Relaxed structures from a DFT study of a Si dangling bond (backed by three N) near the interface of Si3N4 on the polar faces of GaN

They can include metastable forms and reference structures, such as a clean host or a free molecule. Learned potentials proposed many of the starting structures, and made any amorphous part.

A reaction's end (Ga75H21N146Si50), relaxed in HSE06:
292
Lattice="11.4786 0 0 -0.4415 11.4701 0 -0.2932 -0.2245 23.9293" pbc="T T T"
H 7.246 10.299 0.023
N 10.162 1.232 0.445
N 0.031 6.63 0.538
N 9.185 4.405 0.683
N 6.995 1.965 0.816
N 3.84 2.714 0.837
N 0.764 3.566 0.833
N 6.133 4.981 0.762
N 2.167 8.858 0.838
N 10.539 9.636 0.791
N 4.305 11.088 0.776
N 1.687 0.433 0.86
N 3.057 5.777 0.884
N 8.306 7.358 0.929
N 5.266 8.079 0.9
N 7.418 10.402 1.011
Ga 8.74 2.5 1.253
Ga 9.232 10.972 1.32
Ga 6.53 0.27 1.45
Ga 0.404 1.682 1.36
Ga 5.692 3.174 1.409
Ga 10.953 4.875 1.414
Ga 4.754 6.261 1.418
Ga 1.781 7.03 1.367
Ga 10.136 7.84 1.352
Ga 0.841 10.183 1.395
Ga 3.377 0.902 1.453
Ga 2.583 4.083 1.466
Ga 7.847 5.562 1.457
Ga 3.918 9.338 1.495
Ga 7 8.615 1.563
N 0.355 1.743 3.338
N 8.798 2.505 3.271
N 10.968 4.833 3.336
N 10.107 7.846 3.314
N 9.22 10.938 3.3
N 6.534 0.195 3.403
N 3.477 0.948 3.405
N 5.654 3.261 3.37
N 2.57 4 3.409
N 7.876 5.549 3.378
N 4.817 6.317 3.388
N 1.691 7.09 3.354
N 3.91 9.364 3.414
N 0.814 10.123 3.368
N 7.003 8.612 3.467
Ga 1.683 0.452 3.985
Ga 10.092 1.237 3.993
Ga 7.013 1.996 3.957
Ga 3.902 2.734 4.029
Ga 0.802 3.51 3.998
Ga 9.212 4.268 3.981
Ga 6.103 5.029 4.021
Ga 3.024 5.806 3.98
Ga -0.052 6.601 4.018
Ga 8.352 7.334 4.018
Ga 2.122 8.861 4.024
Ga 10.53 9.646 3.979
Ga 7.456 10.427 4.01
Ga 5.23 8.083 4.06
Ga 4.345 11.157 4.058
N 7.007 1.986 5.93
N 9.215 4.274 5.934
N 3.022 5.804 5.947
N 10.528 9.646 5.939
N 1.688 0.457 5.96
N 10.093 1.222 5.957
N 3.902 2.742 5.979
N 0.809 3.51 5.954
N 6.116 5.032 5.963
N -0.066 6.581 5.964
N 8.343 7.343 5.96
N 5.227 8.095 5.994
N 2.13 8.874 5.972
N 7.454 10.413 5.961
N 4.343 11.158 6.001
Ga 6.56 0.208 6.6
Ga 3.446 0.964 6.622
Ga 0.38 1.731 6.622
Ga 8.763 2.492 6.585
Ga 5.674 3.242 6.592
Ga 2.577 4.023 6.599
Ga 10.979 4.788 6.592
Ga 7.885 5.551 6.566
Ga 4.784 6.298 6.6
Ga 1.712 7.083 6.594
Ga 10.103 7.876 6.603
Ga 7.004 8.623 6.579
Ga 3.895 9.37 6.614
Ga 0.809 10.15 6.62
Ga 9.216 10.91 6.612
N 8.759 2.496 8.539
N 5.667 3.235 8.544
N 10.992 4.789 8.544
N 7.88 5.564 8.503
N 4.788 6.287 8.548
N 1.717 7.086 8.537
N 6.997 8.626 8.523
N 6.548 0.193 8.562
N 3.446 0.964 8.577
N 0.389 1.727 8.596
N 2.578 4.018 8.558
N 10.109 7.902 8.553
N 3.893 9.355 8.553
N 0.816 10.146 8.591
N 9.214 10.907 8.573
Ga 9.205 4.299 9.129
Ga -0.054 6.599 9.14
Ga 8.334 7.352 9.123
Ga 5.234 8.08 9.142
Ga 10.086 1.227 9.194
Ga 6.993 1.978 9.188
Ga 3.897 2.749 9.215
Ga 0.834 3.513 9.24
Ga 6.128 5.015 9.158
Ga 3.014 5.798 9.2
Ga 2.133 8.857 9.221
Ga 7.443 10.396 9.19
Ga 4.32 11.139 9.178
Ga 1.707 0.44 9.28
Ga 10.546 9.677 9.284
N 8.344 7.374 11.038
N 10.063 1.241 11.134
N 9.199 4.337 11.054
N 6.142 4.98 11.11
N 3.006 5.801 11.146
N -0.06 6.632 11.06
N 5.246 8.042 11.079
N 4.281 11.088 11.114
N 6.993 1.959 11.156
N 3.896 2.755 11.171
N 0.83 3.527 11.236
N 2.145 8.83 11.179
N 7.429 10.391 11.161
N 1.717 0.424 11.26
N 10.553 9.739 11.319
Ga 6.476 0.155 11.719
Ga 8.774 2.562 11.699
Ga 10.961 4.865 11.653
Ga 7.872 5.619 11.717
Ga 4.798 6.246 11.708
Ga 10.09 7.893 11.734
Ga 6.998 8.582 11.707
Ga 3.931 9.276 11.749
Ga 0.354 1.71 11.845
Ga 5.666 3.214 11.775
Ga 1.674 7.05 11.818
Ga 3.489 0.959 11.86
Ga 2.606 4.05 11.923
Ga 9.128 10.999 11.864
Ga 0.929 10.102 12.007
H 3.741 1.108 13.444
H 0.214 1.519 13.389
N 6.109 0.009 13.554
N 8.948 2.946 13.551
N 10.798 5.193 13.587
N 8.086 5.767 13.632
N 5.017 6.088 13.604
N 9.993 7.809 13.631
N 6.981 8.268 13.596
N 1.396 7.127 13.741
N 4.056 8.669 13.743
N 2.95 4.272 13.801
N 9.027 -0.004 13.94
N 5.577 3.123 13.874
H -0.015 4.53 14.009
N 1.566 9.81 13.961
H 6.546 3.377 14.092
Si 9.157 4.567 14.079
H 4.264 9.602 14.127
Si 8.399 7.407 14.152
Si 5.494 7.597 14.195
Si -0.222 6.83 14.265
Si 4.552 4.637 14.362
H 0.457 2.652 14.465
Si 2.381 8.333 14.482
H 9.324 10.971 14.488
Si 5.611 1.333 14.588
Si 6.962 11.178 14.624
Si 8.843 1.713 14.715
N 0.558 3.395 15.159
N 7.264 1.372 15.289
Si 2.178 3.907 15.273
Si 0.9 10.593 15.256
N 1.527 0.799 15.511
N 9.21 4.319 15.745
N 10.677 10.644 15.679
N 3.369 2.738 15.849
N 4.662 0.463 15.905
N 10.107 1.833 15.909
N 5.692 7.642 15.906
N 8.466 7.849 15.858
N 6.59 10.17 15.927
N -0.392 6.78 16.014
N 4.701 4.826 16.092
Si 10.618 3.456 16.173
N 2.805 8.037 16.171
Si -0.093 0.801 16.283
Si 3.026 1.176 16.281
H 9.048 5.105 16.358
N 1.949 5.25 16.405
Si 7.036 8.583 16.438
Si 9.805 7.577 16.898
Si 4.377 7.924 16.901
N 1.29 10.022 16.896
Si 5.274 10.862 16.918
Si 4.532 3.336 16.986
H 6.412 2.046 17.067
Si 3.443 5.39 17.206
Si 0.492 5.746 17.155
Si -0.362 10.194 17.299
N 4.246 9.574 17.522
N 11.069 4.21 17.614
Si 2.512 9.159 17.598
N 5.686 2.349 17.72
H 6.813 6.047 17.845
N 2.592 1.353 17.926
N 10.303 8.909 17.936
N -0.141 0.31 18.004
N 9.402 6.427 18.092
N 4.063 6.695 18.102
N 6.844 0.116 18.174
N 3.499 3.999 18.206
N 7.084 8.765 18.152
H 2.046 0.613 18.337
N 0.604 6.744 18.586
H 8.741 2.141 18.683
Si 7.932 5.988 18.8
Si 2.678 2.724 18.941
Si 7.368 10.358 18.877
N 9.655 2.206 19.12
Si 10.065 3.887 19.051
Si 5.901 1.273 19.153
N 8.359 4.424 19.342
N 2.112 8.842 19.332
Si 10.368 0.681 19.42
Si 10.57 6.51 19.376
N 8.979 10.67 19.496
Si 10.109 9.294 19.636
Si 6.504 8.121 19.717
Si 4.278 6.273 19.822
Si 1.605 7.262 19.935
N 4.981 -0.073 19.954
N 1.307 3.027 19.969
N 3.823 2.285 20.119
N 10.935 4.975 20.076
N 5.429 4.899 20.177
N 7.5 6.857 20.249
N 2.566 5.858 20.27
N 9.897 7.771 20.317
N 4.897 7.922 20.268
N 6.642 9.75 20.316
N 6.401 2.476 20.364
Si 7.113 4.042 20.438
N 2.142 0.316 20.504
Si 1.129 4.655 20.612
N -0.024 9.887 20.583
Si 1.721 10.06 20.573
Si 3.776 0.725 20.8
Si 4.899 3.36 20.757
Si 4.785 9.736 20.799
N 10.994 0.932 21.138
Si 1.135 1.598 21.053
H -0.381 10.699 21.099
N 0.696 7.358 21.546
Si 8.693 7.369 21.468
H 0.151 8.218 21.496
N 3.143 9.885 21.666
Si 7.265 10.088 21.914
N 8.374 0.275 22.151
N 7.365 4.298 22.175
N 0.775 4.826 22.321
N 8.201 8.738 22.321
N 4.519 3.628 22.414
N 9.546 6.022 22.359
N 5.533 10.143 22.399
H 7.57 0.819 22.482
N 4.076 0.934 22.475
Si 9.81 1.253 22.505
N 1.678 2.299 22.538
N 10.124 3.028 22.524
H 5.491 6.113 22.563
Si -0.167 6.231 22.642
Si 8.971 4.392 22.837
Si 5.788 4.716 22.94
Si 3.429 2.401 23.045
Si 0.381 3.349 23.041
Si 4.056 10.824 22.955
H 1.929 8.635 23.748
H 10.176 9.396 23.702
H 7.963 7.293 23.849
H 5.013 7.907 23.812

A reaction's end (Ga75H21N146Si50), relaxed in HSE06:
292
Lattice="11.4786 0 0 -0.4415 11.4701 0 -0.2932 -0.2245 23.9293" pbc="T T T"
H 7.29 10.271 0.025
N 10.166 1.234 0.439
N 0.049 6.633 0.558
N 9.189 4.41 0.682
N 6.999 1.969 0.814
N 3.845 2.712 0.836
N 0.771 3.57 0.831
N 6.146 4.977 0.762
N 2.177 8.857 0.841
N 10.549 9.636 0.802
N 4.312 11.085 0.767
N 1.693 0.433 0.858
N 3.067 5.777 0.883
N 8.314 7.357 0.949
N 5.277 8.078 0.903
N 7.427 10.402 1.015
Ga 8.746 2.499 1.25
Ga 9.24 10.972 1.324
Ga 6.538 0.269 1.439
Ga 0.41 1.682 1.355
Ga 5.695 3.17 1.414
Ga 10.96 4.876 1.417
Ga 4.764 6.26 1.418
Ga 1.796 7.031 1.38
Ga 10.148 7.842 1.365
Ga 0.849 10.183 1.395
Ga 3.384 0.898 1.451
Ga 2.591 4.083 1.466
Ga 7.855 5.558 1.469
Ga 3.926 9.339 1.495
Ga 7.007 8.618 1.574
N 0.359 1.743 3.335
N 8.803 2.506 3.269
N 10.972 4.832 3.338
N 10.112 7.846 3.324
N 9.225 10.94 3.304
N 6.538 0.195 3.397
N 3.482 0.947 3.403
N 5.657 3.261 3.372
N 2.574 4 3.408
N 7.88 5.548 3.386
N 4.823 6.316 3.388
N 1.699 7.09 3.361
N 3.916 9.364 3.414
N 0.82 10.122 3.368
N 7.008 8.613 3.474
Ga 1.687 0.452 3.984
Ga 10.097 1.238 3.993
Ga 7.017 1.994 3.955
Ga 3.905 2.732 4.029
Ga 0.807 3.509 3.998
Ga 9.217 4.266 3.985
Ga 6.107 5.028 4.025
Ga 3.031 5.804 3.984
Ga -0.046 6.599 4.022
Ga 8.357 7.334 4.025
Ga 2.128 8.863 4.026
Ga 10.535 9.648 3.982
Ga 7.46 10.43 4.011
Ga 5.233 8.083 4.062
Ga 4.35 11.158 4.056
N 7.009 1.986 5.928
N 9.217 4.273 5.935
N 3.024 5.803 5.949
N 10.53 9.646 5.94
N 1.69 0.457 5.959
N 10.095 1.223 5.957
N 3.904 2.741 5.978
N 0.811 3.51 5.953
N 6.117 5.031 5.965
N -0.064 6.581 5.966
N 8.345 7.342 5.964
N 5.228 8.094 5.995
N 2.132 8.874 5.973
N 7.455 10.414 5.962
N 4.345 11.158 5.999
Ga 6.561 0.208 6.6
Ga 3.447 0.964 6.621
Ga 0.381 1.73 6.622
Ga 8.763 2.491 6.586
Ga 5.675 3.241 6.592
Ga 2.578 4.022 6.6
Ga 10.981 4.787 6.593
Ga 7.886 5.551 6.567
Ga 4.785 6.297 6.602
Ga 1.715 7.083 6.595
Ga 10.105 7.877 6.604
Ga 7.005 8.624 6.579
Ga 3.896 9.37 6.614
Ga 0.81 10.151 6.62
Ga 9.217 10.911 6.612
N 8.757 2.495 8.539
N 5.665 3.235 8.543
N 10.99 4.788 8.543
N 7.878 5.563 8.503
N 4.786 6.286 8.548
N 1.716 7.086 8.536
N 6.995 8.626 8.522
N 6.547 0.193 8.561
N 3.445 0.964 8.576
N 0.387 1.726 8.595
N 2.576 4.017 8.558
N 10.108 7.902 8.552
N 3.891 9.355 8.553
N 0.815 10.146 8.59
N 9.212 10.907 8.572
Ga 9.204 4.298 9.129
Ga -0.056 6.599 9.139
Ga 8.332 7.353 9.121
Ga 5.232 8.08 9.141
Ga 10.085 1.226 9.193
Ga 6.99 1.977 9.189
Ga 3.896 2.749 9.216
Ga 0.832 3.512 9.24
Ga 6.126 5.014 9.158
Ga 3.011 5.798 9.201
Ga 2.131 8.857 9.221
Ga 7.441 10.396 9.19
Ga 4.318 11.139 9.177
Ga 1.705 0.44 9.28
Ga 10.544 9.678 9.284
N 8.339 7.374 11.034
N 10.059 1.239 11.133
N 9.195 4.336 11.053
N 6.137 4.98 11.109
N 3 5.8 11.146
N -0.065 6.631 11.058
N 5.241 8.042 11.076
N 4.276 11.088 11.113
N 6.987 1.959 11.156
N 3.892 2.755 11.172
N 0.824 3.526 11.235
N 2.14 8.83 11.178
N 7.424 10.392 11.16
N 1.714 0.424 11.258
N 10.549 9.739 11.316
Ga 6.472 0.155 11.719
Ga 8.769 2.56 11.696
Ga 10.957 4.864 11.653
Ga 7.867 5.62 11.713
Ga 4.793 6.247 11.706
Ga 10.086 7.893 11.731
Ga 6.992 8.582 11.702
Ga 3.926 9.276 11.746
Ga 0.349 1.709 11.843
Ga 5.662 3.214 11.777
Ga 1.668 7.05 11.817
Ga 3.485 0.959 11.86
Ga 2.598 4.05 11.923
Ga 9.123 10.997 11.863
Ga 0.924 10.103 12.005
H 3.737 1.109 13.444
H 0.208 1.514 13.387
N 8.941 2.943 13.547
N 6.1 0.008 13.554
N 10.791 5.192 13.587
N 8.079 5.767 13.626
N 5.006 6.089 13.602
N 9.985 7.809 13.625
N 6.972 8.268 13.589
N 1.385 7.131 13.739
N 4.048 8.671 13.737
N 2.933 4.273 13.802
N 9.018 -0.006 13.94
N 5.565 3.126 13.876
H -0.023 4.529 14.01
N 1.557 9.816 13.956
H 6.533 3.383 14.097
Si 9.149 4.565 14.071
Si 8.391 7.408 14.144
H 4.257 9.603 14.122
Si 5.486 7.599 14.192
Si -0.233 6.831 14.267
Si 4.535 4.641 14.359
H 0.443 2.645 14.466
Si 2.371 8.338 14.474
H 9.315 10.97 14.489
Si 5.601 1.333 14.587
Si 6.953 11.175 14.626
Si 8.834 1.711 14.713
N 0.543 3.388 15.159
N 7.255 1.371 15.288
Si 2.162 3.906 15.275
Si 0.894 10.597 15.254
N 1.521 0.803 15.514
N 9.195 4.316 15.736
N 10.671 10.647 15.677
N 8.46 7.859 15.843
N 4.654 0.465 15.907
N 10.094 1.83 15.911
N 3.357 2.742 15.854
N 5.685 7.646 15.902
N 6.58 10.166 15.928
N -0.413 6.78 16.016
N 4.674 4.835 16.086
Si 10.603 3.454 16.17
N 2.795 8.044 16.159
Si -0.101 0.803 16.283
Si 3.018 1.179 16.286
H 9.047 5.114 16.338
N 1.915 5.246 16.41
Si 7.034 8.577 16.437
Si 9.781 7.576 16.903
Si 4.365 7.92 16.888
N 1.284 10.025 16.893
Si 5.267 10.859 16.916
Si 4.523 3.347 16.985
H 6.401 2.052 17.061
Si 3.413 5.391 17.196
Si 0.456 5.746 17.164
Si -0.368 10.194 17.296
N 4.243 9.568 17.521
N 11.038 4.212 17.614
Si 2.505 9.156 17.593
N 5.678 2.355 17.717
N 2.588 1.358 17.932
N 10.292 8.913 17.934
N -0.145 0.313 18.003
N 9.322 6.431 18.084
N 4.011 6.703 18.083
N 6.843 0.12 18.171
N 3.493 4.009 18.21
N 7.136 8.788 18.15
H 2.037 0.619 18.341
Si 7.716 5.904 18.493
H 8.755 2.114 18.611
N 0.53 6.732 18.606
Si 2.67 2.733 18.944
Si 7.377 10.377 18.884
Si 10.014 3.894 19.039
Si 5.896 1.271 19.141
N 9.63 2.204 19.12
N 8.313 4.429 19.272
N 2.091 8.835 19.321
Si 10.368 0.694 19.422
Si 10.467 6.49 19.375
N 8.982 10.687 19.503
Si 10.097 9.305 19.628
Si 6.527 8.102 19.655
Si 4.249 6.277 19.783
N 4.982 -0.07 19.945
Si 1.556 7.261 19.923
N 1.293 3.034 19.964
N 3.811 2.296 20.129
N 10.872 4.965 20.089
N 5.424 4.915 20.189
N 2.533 5.866 20.249
N 4.913 7.908 20.226
N 9.822 7.786 20.298
N 6.658 9.733 20.314
N 6.389 2.467 20.362
Si 7.13 4.008 20.4
N 2.141 0.314 20.506
N 7.457 6.889 20.505
Si 1.09 4.662 20.596
N -0.029 9.882 20.581
Si 1.72 10.056 20.565
Si 3.776 0.725 20.795
Si 4.897 3.366 20.759
Si 4.807 9.729 20.785
H 6.726 6.362 20.979
N 10.994 0.944 21.137
Si 1.135 1.603 21.051
H -0.388 10.686 21.107
N 0.668 7.369 21.546
H 0.131 8.235 21.502
Si 8.748 7.452 21.575
N 3.156 9.878 21.649
Si 7.283 10.13 21.909
N 8.358 0.328 22.125
N 7.383 4.306 22.146
N 0.771 4.836 22.314
H 7.55 0.886 22.411
N 4.532 3.621 22.421
N 9.562 6.061 22.409
N 8.297 8.858 22.386
N 5.545 10.146 22.388
N 4.078 0.929 22.471
Si 9.808 1.272 22.499
N 1.683 2.305 22.534
N 10.131 3.044 22.526
H 5.506 6.099 22.574
Si -0.151 6.243 22.663
Si 8.985 4.41 22.837
Si 5.803 4.695 22.945
Si 4.063 10.818 22.944
Si 3.432 2.396 23.044
Si 0.388 3.357 23.039
H 10.158 9.396 23.714
H 5.023 7.913 23.815
H 1.937 8.631 23.75
H 7.968 7.277 23.871
